Relaxed structures from a DFT study of an adatom of N on free-standing monolayer phosphorene

They can include metastable forms and reference structures, such as a clean host or a free molecule. Learned potentials proposed many of the starting structures, and made any amorphous part.

A slab (NP144, net moment 1 μB), relaxed in r2SCAN+rVV10:
145
Lattice="19.7268 0 0 0 27.5215 0 0 0 18" pbc="T T F"
P 1.662 25.688 7.471
P 4.968 25.657 7.744
P 18.075 25.675 7.719
P 3.332 27.14 7.745
P 11.48 21.035 7.845
P 14.772 21.028 7.828
P 18.061 21.019 7.826
P 9.838 22.511 7.827
P 13.129 22.503 7.798
P 16.421 22.497 7.784
P 19.703 22.497 7.79
P 8.245 25.646 7.784
P 11.519 25.65 7.783
P 14.799 25.668 7.77
P 0.028 27.13 7.762
P 6.616 27.131 7.767
P 9.881 27.123 7.792
P 13.152 27.132 7.8
P 16.437 27.154 7.804
P 14.808 2.741 7.938
P 4.944 2.752 7.898
P 8.231 2.769 7.874
P 11.523 2.759 7.896
P 6.579 4.235 7.943
P 9.88 4.232 7.939
P 14.779 16.451 7.945
P 18.074 16.456 7.95
P 6.551 17.944 7.949
P 9.843 17.933 7.932
P 13.134 17.922 7.916
P 16.425 17.92 7.914
P 19.716 17.929 7.934
P 1.652 21.068 7.881
P 4.882 21.115 7.941
P 8.181 21.054 7.881
P 6.555 22.547 7.88
P 3.241 22.59 7.942
P 3.246 4.151 8.024
P 13.173 4.218 7.969
P 16.464 4.19 8.011
P 4.923 7.286 8.042
P 8.218 7.304 8.027
P 11.51 7.305 8.029
P 14.8 7.289 8.049
P 6.564 8.761 8.043
P 9.863 8.773 8.038
P 13.159 8.766 8.044
P 1.637 11.866 8.035
P 4.922 11.87 8.033
P 8.208 11.872 8.028
P 11.498 11.872 8.026
P 14.789 11.868 8.027
P 18.078 11.865 8.032
P 3.277 13.338 8.018
P 6.564 13.341 8.015
P 9.852 13.341 8.009
P 13.145 13.338 8.007
P 16.434 13.336 8.009
P 19.72 13.335 8.015
P 1.637 16.466 7.964
P 4.915 16.468 7.972
P 8.194 16.471 7.965
P 11.485 16.459 7.952
P 3.277 17.94 7.955
P 1.636 2.632 8.064
P 18.082 2.671 8.053
P 0.011 4.115 8.059
P 1.641 7.269 8.07
P 18.086 7.27 8.068
P 0 8.739 8.068
P 3.275 8.747 8.059
P 16.45 8.748 8.06
P 1.524 24.923 9.566
P 18.046 24.86 9.811
P 3.398 0.314 9.902
P 6.625 0.387 9.874
P 9.879 0.396 9.894
P 13.147 0.379 9.91
P 16.439 0.356 9.937
P 4.976 1.828 9.931
P 8.245 1.863 9.927
P 11.519 1.857 9.95
P 14.778 20.266 9.941
P 18.06 20.267 9.942
P 6.563 23.419 9.942
P 9.859 23.369 9.902
P 13.147 23.357 9.873
P 16.427 23.37 9.855
P 19.676 23.376 9.85
P 11.51 24.828 9.874
P 14.783 24.83 9.854
P 4.963 24.943 9.87
P 8.235 24.86 9.892
P 14.801 1.825 9.988
P 3.263 18.806 10.029
P 6.554 18.808 10.024
P 9.848 18.8 10.003
P 13.135 18.795 9.985
P 16.419 18.795 9.982
P 19.704 18.8 10.003
P 1.617 20.273 9.979
P 4.907 20.279 10.024
P 8.203 20.272 9.985
P 11.494 20.267 9.956
P 3.254 23.553 10.014
P 0.28 27.46 9.974
P 1.708 1.688 10.116
P 18.1 1.773 10.082
P 0.005 4.945 10.144
P 3.297 4.953 10.121
P 6.585 4.969 10.063
P 9.868 4.977 10.058
P 13.15 4.977 10.082
P 16.433 4.962 10.118
P 4.935 6.432 10.118
P 8.223 6.446 10.101
P 14.796 6.445 10.129
P 18.088 6.422 10.149
P 11.508 6.45 10.105
P 3.283 9.587 10.142
P 6.57 9.587 10.131
P 9.859 9.592 10.128
P 13.147 9.593 10.131
P 16.436 9.59 10.142
P 19.722 9.587 10.148
P 1.639 11.058 10.131
P 4.926 11.059 10.127
P 8.212 11.06 10.122
P 11.503 11.065 10.122
P 14.792 11.062 10.125
P 18.08 11.06 10.13
P 3.275 14.198 10.093
P 6.564 14.197 10.092
P 9.85 14.201 10.084
P 13.14 14.2 10.081
P 16.428 14.2 10.082
P 19.715 14.199 10.088
P 1.632 15.668 10.063
P 4.919 15.667 10.07
P 8.205 15.671 10.065
P 11.495 15.67 10.055
P 14.784 15.67 10.051
P 18.071 15.669 10.054
P 1.648 6.422 10.153
N 1.178 26.161 10.529

A slab (NP144, charge +1), relaxed in HSE06:
145
Lattice="19.7035 0 0 0 27.4992 0 0 0 18" pbc="T T F"
P 1.66 25.631 7.535
P 19.686 27.065 7.53
P 18.015 25.593 7.748
P 3.33 27.105 7.742
P 4.969 25.624 7.848
P 16.377 27.074 7.843
P 4.976 2.767 7.928
P 8.23 25.611 7.94
P 11.483 25.608 7.934
P 14.73 25.592 7.86
P 6.616 27.106 7.853
P 9.862 27.091 7.928
P 13.116 27.087 7.935
P 1.694 2.731 7.985
P 8.272 2.749 7.967
P 11.564 2.71 8.032
P 3.319 4.221 8.037
P 6.629 4.227 8.017
P 14.716 20.977 8.048
P 16.37 22.437 7.955
P 13.074 22.455 7.993
P 19.652 22.472 8.011
P 14.841 2.636 8.129
P -0.001 4.117 8.147
P 9.933 4.201 8.053
P 13.233 4.151 8.124
P 11.413 21.004 8.085
P 18.026 20.983 8.069
P 9.782 22.493 8.058
P 18.174 2.544 8.234
P 16.539 4.021 8.245
P 1.662 7.276 8.187
P 4.952 7.291 8.155
P 8.245 7.287 8.154
P 11.536 7.27 8.179
P 14.824 7.251 8.206
P 18.086 7.252 8.225
P 0.012 8.732 8.216
P 9.895 8.746 8.19
P 13.185 8.727 8.211
P 16.453 8.727 8.225
P 3.3 8.751 8.191
P 6.598 8.756 8.181
P 1.643 11.874 8.234
P 4.926 11.875 8.23
P 8.21 11.874 8.228
P 11.495 11.872 8.23
P 14.779 11.871 8.233
P 18.063 11.871 8.236
P -0.001 13.342 8.239
P 3.283 13.344 8.242
P 6.567 13.344 8.239
P 9.851 13.342 8.234
P 13.135 13.34 8.232
P 16.419 13.34 8.234
P 1.63 16.48 8.243
P 8.16 16.486 8.236
P 11.45 16.466 8.214
P 14.747 16.456 8.205
P 18.046 16.462 8.217
P 9.809 17.942 8.209
P 13.1 17.925 8.184
P 16.394 17.921 8.186
P 19.684 17.936 8.219
P 6.521 17.961 8.237
P 1.642 21.087 8.179
P 8.113 21.054 8.155
P 6.505 22.567 8.154
P 4.892 16.485 8.252
P 3.259 17.96 8.256
P 4.807 21.183 8.277
P 3.171 22.66 8.259
P 0.267 0.15 9.652
P 1.375 25.062 9.661
P 3.374 0.328 9.871
P 6.613 0.398 9.943
P 17.972 24.885 9.882
P 16.408 0.158 9.998
P 9.869 0.386 10.018
P 1.735 1.776 10.003
P 4.963 1.838 9.956
P 8.244 1.869 10.017
P 13.102 23.345 10.038
P 16.383 23.376 9.978
P 19.611 23.438 10.024
P 11.476 24.828 10.03
P 14.732 24.816 9.955
P 4.937 25.057 10.007
P 13.138 0.308 10.055
P 11.535 1.826 10.083
P 6.61 4.935 10.136
P 9.811 23.389 10.104
P 8.208 24.907 10.066
P 14.837 1.718 10.154
P 0.058 4.921 10.233
P 3.333 4.933 10.155
P 9.893 4.932 10.165
P 13.18 4.92 10.22
P 1.691 6.4 10.242
P 4.97 6.406 10.206
P 8.251 6.405 10.206
P 11.538 6.397 10.236
P 13.094 18.803 10.239
P 16.375 18.802 10.239
P 11.452 20.276 10.198
P 14.735 20.273 10.169
P 18.013 20.276 10.189
P 6.508 23.498 10.174
P 18.196 1.437 10.252
P 16.476 4.906 10.3
P 14.83 6.379 10.268
P 18.112 6.385 10.289
P 6.585 9.548 10.27
P 9.87 9.548 10.276
P 0.014 9.557 10.294
P 3.298 9.552 10.277
P 13.156 9.551 10.29
P 16.435 9.559 10.301
P 1.657 11.024 10.301
P 4.941 11.019 10.294
P 8.226 11.019 10.293
P 11.51 11.02 10.297
P 14.791 11.028 10.304
P 18.076 11.028 10.307
P 3.27 14.173 10.319
P 6.555 14.173 10.316
P 9.835 14.181 10.306
P 13.12 14.182 10.303
P 16.404 14.181 10.305
P 19.689 14.177 10.313
P 1.628 15.644 10.316
P 4.911 15.642 10.322
P 8.19 15.65 10.31
P 18.047 15.649 10.299
P 11.475 15.653 10.295
P 14.761 15.653 10.29
P 3.233 18.823 10.323
P 6.515 18.829 10.301
P 9.807 18.81 10.269
P 19.655 18.808 10.275
P 1.584 20.287 10.266
P 4.87 20.302 10.333
P 8.165 20.289 10.253
P 3.149 23.78 10.269
N 0.821 26.359 10.47

A slab (NP144, net moment 1 μB), relaxed in HSE06:
145
Lattice="19.7035 0 0 0 27.4992 0 0 0 18" pbc="T T F"
P 19.674 27.05 7.478
P 18.006 25.598 7.743
P 3.282 27.061 7.725
P 16.374 27.082 7.746
P 4.937 2.746 7.821
P 8.223 2.739 7.834
P 1.659 2.75 7.822
P 1.602 25.611 7.769
P 4.917 25.579 7.807
P 8.199 25.606 7.796
P 11.465 25.618 7.785
P 14.726 25.61 7.759
P 6.551 27.067 7.778
P 9.829 27.09 7.788
P 13.1 27.095 7.788
P 11.511 2.728 7.862
P 14.791 2.692 7.914
P 3.3 4.225 7.879
P 6.583 4.213 7.88
P 9.872 4.204 7.896
P 13.167 4.184 7.93
P 19.686 4.172 7.937
P 11.471 20.978 7.936
P 14.77 20.977 7.941
P 13.118 22.441 7.864
P 6.547 22.469 7.929
P 9.83 22.45 7.886
P 16.402 22.461 7.89
P 18.102 2.645 7.984
P 16.463 4.12 7.993
P 1.646 7.302 8.013
P 4.934 7.31 7.995
P 8.22 7.307 7.995
P 11.508 7.297 8.009
P 14.796 7.287 8.025
P 18.067 7.29 8.033
P 3.287 8.773 8.036
P 6.578 8.777 8.031
P 9.867 8.77 8.036
P 13.155 8.758 8.048
P 4.895 21.017 8.006
P 8.181 20.992 7.966
P 18.101 21.067 8.026
P 3.282 22.537 8.046
P 0 8.764 8.05
P 16.43 8.761 8.057
P 1.642 11.88 8.096
P 4.925 11.88 8.09
P 8.211 11.877 8.087
P 11.499 11.874 8.088
P 14.784 11.875 8.094
P 18.066 11.878 8.099
P 0.001 13.348 8.105
P 3.283 13.349 8.102
P 6.568 13.346 8.097
P 9.855 13.342 8.095
P 13.141 13.342 8.097
P 16.424 13.345 8.103
P 8.196 16.442 8.082
P 11.489 16.437 8.076
P 14.784 16.449 8.082
P 1.635 16.47 8.107
P 4.909 16.461 8.098
P 18.069 16.462 8.099
P 3.275 17.938 8.091
P 6.558 17.918 8.072
P 9.843 17.904 8.052
P 13.132 17.905 8.05
P 16.423 17.923 8.066
P 19.701 17.94 8.095
P 1.621 21.099 8.058
P 0.002 22.588 8.064
P 0.111 0.303 9.564
P 3.311 0.363 9.809
P 16.376 0.275 9.867
P 6.569 0.392 9.856
P 9.839 0.393 9.874
P 13.111 0.361 9.89
P 1.683 1.844 9.858
P 4.927 1.852 9.869
P 8.204 1.863 9.887
P 11.489 1.85 9.915
P 9.834 23.355 9.926
P 13.102 23.352 9.902
P 16.366 23.389 9.91
P 8.206 24.83 9.891
P 11.469 24.817 9.871
P 14.719 24.828 9.852
P 4.918 24.853 9.926
P 17.941 24.905 9.885
P 18.088 1.659 10.029
P 14.781 1.799 9.954
P 0.021 4.946 10.031
P 13.145 4.945 10.03
P 3.3 4.951 9.991
P 6.579 4.952 9.989
P 9.859 4.95 10.002
P 4.939 6.422 10.045
P 8.219 6.422 10.046
P 11.483 20.248 10.048
P 6.554 23.384 9.967
P 1.353 25.279 9.967
P 16.437 4.938 10.071
P 1.659 6.419 10.064
P 11.503 6.417 10.062
P 14.792 6.408 10.081
P 18.078 6.411 10.089
P 0.006 9.557 10.139
P 3.289 9.556 10.13
P 6.574 9.555 10.126
P 9.858 9.554 10.128
P 13.144 9.554 10.137
P 16.425 9.558 10.144
P 6.561 18.781 10.131
P 9.845 18.777 10.107
P 13.126 18.782 10.104
P 16.411 18.797 10.122
P 8.204 20.248 10.073
P 1.632 20.28 10.136
P 4.926 20.262 10.106
P 14.763 20.257 10.055
P 18.047 20.274 10.114
P 3.263 23.427 10.067
P 19.631 23.534 10.103
P 1.648 11.027 10.16
P 4.931 11.025 10.154
P 8.216 11.025 10.152
P 11.501 11.024 10.154
P 14.783 11.027 10.162
P 18.068 11.027 10.165
P -0.001 14.174 10.182
P 3.281 14.172 10.18
P 6.565 14.17 10.174
P 9.851 14.167 10.171
P 13.137 14.172 10.171
P 16.42 14.173 10.178
P 1.641 15.644 10.183
P 4.923 15.642 10.177
P 8.208 15.638 10.166
P 11.492 15.639 10.162
P 14.778 15.644 10.166
P 18.06 15.645 10.178
P 3.273 18.804 10.151
P 19.693 18.806 10.157
N 0.451 26.568 10.522

A slab (NP144, net moment 1 μB), relaxed in HSE06:
145
Lattice="19.7035 0 0 0 27.4992 0 0 0 18" pbc="T T F"
N 18.771 26.587 7.452
P 0.473 27.302 7.846
P 17.732 25.519 7.968
P 16.099 26.958 8.047
P 18.085 2.758 8.093
P 14.776 2.727 8.219
P 1.714 2.793 8.228
P 0.037 4.224 8.238
P 16.417 4.206 8.217
P 19.7 22.49 8.213
P 1.854 25.625 8.191
P 11.49 2.714 8.34
P 4.963 2.757 8.34
P 13.128 4.186 8.294
P 3.346 4.256 8.323
P 1.657 7.302 8.326
P 11.506 7.302 8.343
P 14.788 7.302 8.313
P 18.074 7.304 8.305
P 0.014 8.77 8.328
P 3.298 8.771 8.349
P 13.147 8.77 8.34
P 16.43 8.77 8.324
P 1.645 11.868 8.34
P 11.497 11.872 8.35
P 14.78 11.871 8.339
P 18.064 11.87 8.334
P 0.003 13.337 8.335
P 3.286 13.337 8.343
P 13.138 13.341 8.345
P 16.422 13.339 8.336
P 1.637 16.446 8.325
P 4.919 16.443 8.344
P 14.769 16.445 8.334
P 18.054 16.446 8.318
P 3.278 17.914 8.329
P 13.124 17.911 8.347
P 16.411 17.913 8.322
P 19.697 17.913 8.311
P 1.65 21.026 8.276
P 14.733 21.009 8.321
P 18.038 21.035 8.265
P 3.297 22.495 8.317
P 16.372 22.48 8.286
P 14.523 25.504 8.308
P 12.986 27.035 8.342
P 3.464 27.084 8.29
P 8.225 2.727 8.385
P 6.605 4.215 8.365
P 9.862 4.194 8.353
P 4.945 7.308 8.36
P 8.225 7.306 8.36
P 6.585 8.777 8.36
P 9.866 8.773 8.356
P 4.929 11.868 8.351
P 8.214 11.871 8.356
P 6.569 13.338 8.353
P 9.855 13.341 8.353
P 8.2 16.439 8.354
P 11.485 16.441 8.351
P 6.56 17.911 8.356
P 9.841 17.909 8.364
P 4.929 21.018 8.354
P 8.195 21.005 8.396
P 11.456 20.999 8.388
P 6.568 22.485 8.402
P 9.827 22.477 8.422
P 13.086 22.472 8.384
P 5.038 25.598 8.404
P 11.385 25.572 8.448
P 6.627 27.083 8.447
P 8.212 25.597 8.487
P 9.812 27.069 8.468
P 0.08 0.377 10.013
P 16.426 0.314 10.106
P 18.085 1.767 10.081
P 18.031 24.831 10.122
P 19.688 23.406 10.244
P 14.84 1.833 10.266
P 1.652 1.888 10.273
P 0.004 4.973 10.344
P 16.443 4.961 10.322
P 16.414 23.36 10.335
P 1.647 24.849 10.279
P 3.317 0.448 10.352
P 13.141 0.428 10.383
P 4.934 1.938 10.421
P 11.524 1.923 10.43
P 3.304 5.024 10.413
P 6.587 5.032 10.445
P 9.875 5.018 10.43
P 13.162 4.988 10.379
P 14.812 6.442 10.375
P 18.07 6.444 10.366
P 1.634 6.461 10.395
P 4.942 6.503 10.442
P 8.236 6.493 10.44
P 11.53 6.471 10.416
P 0.004 9.578 10.411
P 3.287 9.584 10.428
P 6.577 9.591 10.438
P 9.864 9.589 10.435
P 13.149 9.582 10.421
P 16.429 9.576 10.407
P 14.791 11.049 10.416
P 18.067 11.047 10.411
P 1.642 11.051 10.42
P 4.929 11.055 10.432
P 8.221 11.059 10.436
P 11.509 11.055 10.429
P 3.275 14.16 10.419
P 6.56 14.156 10.43
P 9.851 14.156 10.432
P 13.14 14.158 10.423
P 16.423 14.162 10.412
P 19.7 14.163 10.41
P 1.635 15.633 10.406
P 4.918 15.627 10.423
P 8.205 15.622 10.432
P 11.494 15.624 10.429
P 14.78 15.629 10.413
P 18.061 15.633 10.4
P 3.251 18.744 10.403
P 6.541 18.712 10.44
P 13.138 18.719 10.429
P 16.426 18.75 10.393
P 19.688 18.761 10.378
P 1.622 20.229 10.365
P 4.907 20.194 10.429
P 14.772 20.2 10.403
P 18.053 20.233 10.355
P 3.244 23.324 10.393
P 14.718 24.769 10.402
P 6.582 0.475 10.496
P 9.864 0.469 10.513
P 8.226 1.944 10.479
P 9.837 18.698 10.452
P 8.193 20.169 10.466
P 11.479 20.17 10.459
P 6.543 23.267 10.497
P 9.827 23.257 10.518
P 13.11 23.26 10.477
P 8.189 24.733 10.548
P 11.463 24.731 10.521
P 4.92 24.757 10.469

A slab (NP144, charge -1), relaxed in r2SCAN+rVV10:
145
Lattice="19.7268 0 0 0 27.5215 0 0 0 18" pbc="T T F"
P 8.213 2.763 7.316
P 9.861 4.231 7.345
P 8.214 11.887 7.35
P 11.508 11.887 7.349
P 6.566 13.352 7.349
P 9.862 13.356 7.345
P 8.222 16.46 7.344
P 11.518 16.463 7.349
P 6.576 17.928 7.348
P 9.87 17.928 7.349
P 8.223 25.585 7.345
P 6.58 27.055 7.349
P 9.871 27.053 7.317
P 4.929 2.742 7.415
P 11.504 2.76 7.352
P 6.559 4.225 7.371
P 13.16 4.219 7.411
P 4.919 7.296 7.4
P 8.21 7.324 7.362
P 11.501 7.325 7.361
P 14.792 7.297 7.4
P 3.259 8.743 7.409
P 16.457 8.741 7.412
P 19.717 8.727 7.431
P 6.554 8.78 7.372
P 9.855 8.794 7.357
P 13.157 8.784 7.365
P 1.637 11.872 7.374
P 4.923 11.88 7.36
P 14.801 11.878 7.361
P 18.084 11.871 7.374
P 3.277 13.346 7.361
P 16.445 13.346 7.364
P 19.724 13.343 7.369
P 13.158 13.351 7.352
P 1.639 16.469 7.363
P 4.926 16.465 7.351
P 14.807 16.469 7.361
P 18.087 16.472 7.368
P 0 17.944 7.374
P 3.283 17.937 7.36
P 13.161 17.936 7.36
P 16.446 17.944 7.374
P 4.928 21.03 7.364
P 8.229 21.021 7.357
P 11.53 21.036 7.373
P 1.627 21.073 7.41
P 14.825 21.072 7.41
P 18.093 21.088 7.43
P 3.292 22.516 7.398
P 6.583 22.49 7.361
P 9.874 22.492 7.363
P 13.165 22.52 7.402
P 4.924 25.596 7.408
P 11.525 25.591 7.374
P 13.154 27.076 7.421
P 14.769 2.716 7.513
P 3.245 4.17 7.486
P 18.083 7.249 7.462
P 1.629 7.256 7.464
P 0.001 22.565 7.459
P 16.454 22.56 7.464
P 14.839 25.649 7.491
P 3.314 27.098 7.507
P 1.65 2.645 7.622
P 16.473 4.106 7.598
P 1.611 25.704 7.591
P 16.434 27.173 7.629
P 19.692 4.059 7.671
P 18.116 25.756 7.67
P 18.062 2.603 7.88
P 0.023 27.208 7.87
P 6.644 0.409 9.417
P 9.84 0.41 9.382
P 8.241 1.884 9.381
P 11.436 1.886 9.42
P 9.854 5.038 9.442
P 9.858 9.612 9.446
P 8.214 11.08 9.443
P 11.504 11.078 9.442
P 3.286 14.175 9.448
P 6.574 14.175 9.437
P 9.864 14.174 9.434
P 13.154 14.172 9.441
P 4.93 15.644 9.441
P 8.22 15.642 9.434
P 11.51 15.64 9.437
P 14.798 15.641 9.449
P 6.58 18.736 9.441
P 9.87 18.735 9.443
P 8.226 20.203 9.446
P 8.229 24.777 9.442
P 13.028 0.406 9.493
P 5.052 1.888 9.487
P 6.587 5.03 9.467
P 13.124 5.054 9.494
P 4.944 6.497 9.496
P 8.218 6.507 9.452
P 11.483 6.518 9.455
P 14.761 6.533 9.505
P 3.285 9.601 9.485
P 6.572 9.608 9.458
P 13.144 9.607 9.454
P 16.434 9.598 9.489
P 19.722 9.598 9.503
P 1.639 11.067 9.472
P 4.925 11.073 9.455
P 14.793 11.07 9.456
P 18.078 11.067 9.474
P 0 14.173 9.457
P 16.441 14.172 9.453
P 1.643 15.643 9.453
P 18.084 15.642 9.457
P 0.006 18.748 9.473
P 3.291 18.745 9.455
P 13.158 18.742 9.455
P 16.445 18.748 9.472
P 1.65 20.217 9.488
P 4.94 20.208 9.453
P 11.512 20.207 9.459
P 14.799 20.214 9.485
P 18.089 20.217 9.502
P 3.323 23.281 9.503
P 6.6 23.298 9.454
P 9.865 23.308 9.453
P 13.14 23.318 9.498
P 4.96 24.761 9.492
P 11.496 24.785 9.469
P 3.477 0.399 9.585
P 14.603 1.896 9.591
P 3.306 5.024 9.561
P 16.388 5.058 9.632
P 1.657 6.495 9.579
P 18.066 6.493 9.582
P 0.018 23.321 9.579
P 16.427 23.32 9.579
P 1.696 24.756 9.627
P 14.778 24.791 9.565
P 16.22 0.46 9.716
P 1.86 1.836 9.707
P 0.002 5.029 9.686
P 18.083 24.785 9.686
P 0.378 0.242 10.114
P 17.71 2.046 10.124
N 18.903 1.133 10.684

A slab (NP144, charge -1), relaxed in r2SCAN+rVV10:
145
Lattice="19.7268 0 0 0 27.5215 0 0 0 18" pbc="T T F"
P 19.723 27.068 7.456
P 8.19 25.664 7.645
P 11.475 25.67 7.648
P 1.645 2.756 7.746
P 4.94 20.94 7.691
P 8.212 21.005 7.702
P 11.506 21.009 7.691
P 14.807 21.019 7.715
P 6.554 22.451 7.662
P 9.854 22.474 7.655
P 13.148 22.48 7.66
P 16.434 22.512 7.714
P 4.904 25.632 7.714
P 18.036 25.64 7.692
P 14.755 25.664 7.657
P 3.258 27.095 7.705
P 6.535 27.12 7.687
P 9.831 27.139 7.678
P 13.119 27.141 7.687
P 16.409 27.128 7.678
P 4.929 2.749 7.751
P 8.218 2.745 7.754
P 11.506 2.742 7.771
P 14.792 2.719 7.811
P 3.293 4.229 7.793
P 6.576 4.217 7.795
P 9.864 4.214 7.805
P 13.159 4.201 7.83
P 19.704 4.197 7.828
P 8.221 16.423 7.819
P 11.517 16.432 7.82
P 1.64 16.479 7.848
P 4.919 16.466 7.834
P 14.815 16.455 7.83
P 18.099 16.474 7.846
P 3.283 17.948 7.813
P 6.585 17.908 7.791
P 9.866 17.892 7.777
P 13.157 17.906 7.787
P 16.452 17.935 7.806
P 0.004 17.955 7.83
P 1.611 21.121 7.811
P 18.149 21.136 7.811
P 3.334 22.486 7.75
P 18.095 2.693 7.865
P 16.452 4.167 7.867
P 1.643 7.305 7.884
P 4.933 7.312 7.869
P 8.221 7.312 7.868
P 11.511 7.306 7.878
P 14.802 7.297 7.891
P 18.081 7.299 7.899
P 3.285 8.776 7.889
P 6.577 8.781 7.885
P 9.869 8.777 7.888
P 13.16 8.768 7.897
P 16.442 8.769 7.905
P 19.723 8.769 7.899
P 1.645 11.88 7.897
P 4.929 11.879 7.89
P 8.219 11.875 7.887
P 11.515 11.869 7.888
P 14.804 11.872 7.895
P 18.09 11.877 7.9
P 0.003 13.349 7.881
P 3.287 13.35 7.875
P 6.575 13.345 7.87
P 9.869 13.337 7.872
P 13.159 13.339 7.873
P 16.446 13.344 7.88
P 0.029 22.661 7.914
P 1.609 25.629 7.904
P 0.037 0.364 9.531
P 6.542 23.337 9.731
P 9.838 23.344 9.721
P 13.112 23.351 9.728
P 8.185 24.791 9.709
P 11.471 24.809 9.72
P 14.736 24.821 9.736
P 16.394 0.326 9.803
P 3.298 0.399 9.783
P 6.563 0.395 9.788
P 9.84 0.393 9.786
P 13.118 0.378 9.802
P 1.66 1.879 9.802
P 4.931 1.875 9.821
P 8.204 1.865 9.819
P 11.486 1.857 9.833
P 9.867 18.772 9.842
P 8.225 20.238 9.813
P 11.505 20.243 9.801
P 4.953 20.261 9.819
P 14.79 20.258 9.824
P 3.218 23.337 9.752
P 16.384 23.377 9.77
P 4.863 24.746 9.777
P 17.966 24.884 9.821
P 14.779 1.828 9.868
P 18.061 1.768 9.937
P 0.007 4.974 9.932
P 3.292 4.977 9.909
P 6.577 4.98 9.908
P 9.86 4.981 9.916
P 13.148 4.978 9.936
P 4.934 6.45 9.943
P 8.218 6.453 9.943
P 6.574 14.195 9.948
P 13.16 14.192 9.949
P 1.647 15.674 9.947
P 4.934 15.671 9.936
P 8.228 15.655 9.925
P 11.512 15.656 9.926
P 14.802 15.665 9.932
P 18.087 15.671 9.944
P 0.007 18.819 9.907
P 3.289 18.813 9.887
P 6.582 18.769 9.86
P 13.152 18.782 9.852
P 16.447 18.807 9.875
P 1.651 20.294 9.899
P 18.084 20.285 9.888
P 16.44 4.972 9.96
P 1.649 6.448 9.959
P 14.795 6.445 9.969
P 18.087 6.443 9.975
P 11.504 6.451 9.954
P 0.004 9.59 9.989
P 3.29 9.59 9.983
P 6.577 9.59 9.98
P 9.865 9.59 9.98
P 13.156 9.587 9.987
P 16.442 9.591 9.994
P 1.647 11.062 9.989
P 4.933 11.062 9.983
P 8.221 11.062 9.981
P 11.512 11.059 9.982
P 14.798 11.061 9.99
P 18.087 11.061 9.993
P 0.005 14.202 9.96
P 3.289 14.201 9.955
P 9.87 14.181 9.951
P 16.447 14.197 9.957
P 19.698 23.55 9.997
P 1.334 25.412 10.139
N 0.282 26.682 10.544

A slab (NP144, charge -1), relaxed in r2SCAN+rVV10:
145
Lattice="19.7268 0 0 0 27.5215 0 0 0 18" pbc="T T F"
P 0.044 4.35 7.748
P 14.755 7.346 7.828
P 18.054 7.359 7.819
P 0.011 8.794 7.811
P 3.317 8.782 7.844
P 13.098 8.801 7.82
P 16.401 8.826 7.791
P 1.647 11.902 7.814
P 4.935 11.898 7.83
P 8.212 11.895 7.827
P 11.492 11.904 7.818
P 14.782 11.909 7.804
P 18.08 11.908 7.8
P 0.003 13.374 7.814
P 3.293 13.37 7.829
P 6.575 13.371 7.837
P 9.849 13.373 7.833
P 13.136 13.377 7.821
P 16.433 13.376 7.811
P 16.385 4.314 7.885
P 1.667 7.326 7.872
P 4.918 7.262 7.905
P 8.205 7.254 7.912
P 11.491 7.287 7.871
P 6.566 8.724 7.877
P 9.835 8.738 7.862
P 1.653 16.483 7.866
P 4.939 16.483 7.873
P 8.221 16.481 7.874
P 11.507 16.477 7.866
P 14.799 16.477 7.858
P 18.091 16.48 7.857
P 0.009 17.95 7.877
P 9.866 17.948 7.892
P 13.153 17.944 7.881
P 16.444 17.946 7.873
P 3.296 17.952 7.888
P 6.581 17.953 7.894
P 1.671 21.047 7.937
P 11.507 21.041 7.936
P 14.798 21.028 7.919
P 18.103 21.036 7.923
P 4.956 21.055 7.948
P 0.021 22.507 7.936
P 13.156 22.502 7.938
P 16.447 22.492 7.92
P 18.11 25.511 7.917
P 16.486 27.013 7.928
P 14.877 2.711 7.992
P 18.104 2.94 8.016
P 6.527 4.096 8.05
P 9.856 4.114 8.016
P 13.176 4.123 7.998
P 8.233 21.055 7.952
P 3.312 22.524 7.956
P 6.595 22.53 7.975
P 9.876 22.523 7.968
P 1.7 25.595 7.996
P 4.96 25.614 8.024
P 14.795 25.592 7.972
P 11.53 25.663 8.034
P 0.003 27.017 7.966
P 13.197 27.107 8.025
P 8.201 2.649 8.077
P 11.528 2.664 8.057
P 3.218 4.06 8.131
P 8.239 25.666 8.062
P 3.306 27.1 8.077
P 6.581 27.11 8.096
P 9.888 27.129 8.083
P 4.876 2.62 8.154
P 1.475 2.701 8.155
P 19.709 5.171 9.834
P 14.763 6.602 9.94
P 18.052 6.609 9.922
P 3.289 9.623 9.923
P 6.567 9.607 9.945
P 9.855 9.611 9.933
P 13.132 9.628 9.905
P 16.423 9.629 9.884
P 19.718 9.622 9.896
P 1.639 11.085 9.904
P 4.935 11.087 9.923
P 8.21 11.073 9.918
P 11.488 11.091 9.91
P 14.778 11.095 9.894
P 18.074 11.09 9.889
P 0.001 14.166 9.916
P 3.289 14.169 9.929
P 6.576 14.169 9.936
P 9.86 14.169 9.932
P 13.15 14.167 9.921
P 16.44 14.165 9.913
P 1.644 15.635 9.945
P 11.506 15.635 9.946
P 14.797 15.634 9.938
P 18.084 15.634 9.938
P 13.175 5.074 10.034
P 16.403 5.141 9.963
P 4.915 6.5 10.026
P 8.209 6.484 10.022
P 11.502 6.506 9.981
P 1.643 6.591 9.988
P 4.932 15.637 9.953
P 8.219 15.639 9.954
P 0.011 18.734 9.983
P 3.299 18.736 9.993
P 6.585 18.735 9.999
P 9.873 18.727 9.997
P 13.16 18.726 9.985
P 16.449 18.73 9.978
P 1.655 20.204 10.019
P 4.943 20.205 10.026
P 8.232 20.2 10.027
P 11.517 20.195 10.015
P 14.804 20.195 10.004
P 18.092 20.2 10.01
P 0.024 23.292 10.043
P 13.17 23.291 10.038
P 16.448 23.276 10.025
P 18.091 24.741 10.034
P 16.513 0.115 10.089
P 19.604 0.053 10.139
P 3.157 0.382 10.128
P 13.28 0.415 10.113
P 15.02 1.816 10.075
P 6.553 5.021 10.09
P 9.867 5.028 10.061
P 3.241 5.062 10.131
P 3.304 23.306 10.059
P 6.59 23.313 10.079
P 9.888 23.314 10.07
P 1.659 24.774 10.089
P 4.944 24.785 10.102
P 8.241 24.778 10.12
P 11.541 24.774 10.095
P 14.814 24.751 10.061
P 6.565 0.382 10.197
P 9.917 0.412 10.176
N 18.051 0.869 10.205
P 4.84 1.783 10.219
P 8.225 1.857 10.174
P 11.594 1.877 10.151
P 18.351 2.596 10.197
P 0.959 2.021 10.252
